Relaxed crystal structures

Mg3Hg2Se5 (I-4m2), relaxed in HSEsol:
{"group": "I-4m2", "cell": {"a": 4.252, "c": 29.715}, "sites": [["Mg", "2a", 0, 0, 0], ["Mg", "4e", 0, 0, 0.4028], ["Hg", "4e", 0, 0, 0.1977], ["Se", "2c", 0, 0.5, 0.25], ["Se", "4f", 0, 0.5, 0.0486], ["Se", "4f", 0, 0.5, 0.6452]]}

MgSe (P63mc), relaxed in HSEsol:
{"group": "P6_3mc", "cell": {"a": 4.207, "c": 6.757}, "sites": [["Mg", "2b", "1/3", "2/3", 0], ["Se", "2b", "1/3", "2/3", 0.3797]]}

Mg3TeSe2 (Imm2), relaxed in HSEsol:
{"group": "Imm2", "cell": {"a": 4.301, "b": 12.911, "c": 6.066}, "sites": [["Mg", "2a", 0, 0, 0], ["Mg", "4d", 0, 0.3237, 0.9579], ["Te", "2b", 0, 0.5, 0.2183], ["Se", "4d", 0, 0.1691, 0.2232]]}

Mg2SnSe4 (I-4), relaxed in HSEsol:
{"group": "I-4", "cell": {"a": 5.728, "c": 11.616}, "sites": [["Sn", "2a", 0, 0, 0], ["Mg", "2b", 0, 0, 0.5], ["Mg", "2c", 0, 0.5, 0.25], ["Se", "8g", 0.2648, 0.2261, 0.1333]]}

MgSe (P42/mnm), relaxed in HSEsol:
{"group": "P4_2/mnm", "cell": {"a": 7.134, "c": 4.25}, "sites": [["Mg", "4g", 0.3273, 0.6727, 0], ["Se", "4f", 0.3113, 0.3113, 0]]}

Mg3TeSe2 (P3m1), relaxed in HSEsol:
{"group": "P3m1", "cell": {"a": 4.296, "c": 10.555}, "sites": [["Mg", "1a", 0, 0, 0], ["Te", "1a", 0, 0, 0.2626], ["Mg", "1b", "1/3", "2/3", 0.3672], ["Se", "1b", "1/3", "2/3", 0.6098], ["Mg", "1c", "2/3", "1/3", 0.6836], ["Se", "1c", "2/3", "1/3", 0.9264]]}

Mg3TeSe2 (R3m), relaxed in HSEsol:
{"group": "R3m", "cell": {"a": 4.314, "c": 31.379}, "sites": [["Mg", "3a", 0, 0, 0], ["Te", "3a", 0, 0, 0.0888], ["Mg", "3a", 0, 0, 0.2285], ["Se", "3a", 0, 0, 0.3102], ["Mg", "3a", 0, 0, 0.7899], ["Se", "3a", 0, 0, 0.8716]]}

MgCdSe2 (P3m1), relaxed in HSEsol:
{"group": "P3m1", "cell": {"a": 4.251, "c": 6.879}, "sites": [["Mg", "1b", "1/3", "2/3", 0], ["Se", "1b", "1/3", "2/3", 0.3733], ["Cd", "1c", "2/3", "1/3", 0.5059], ["Se", "1c", "2/3", "1/3", 0.8879]]}
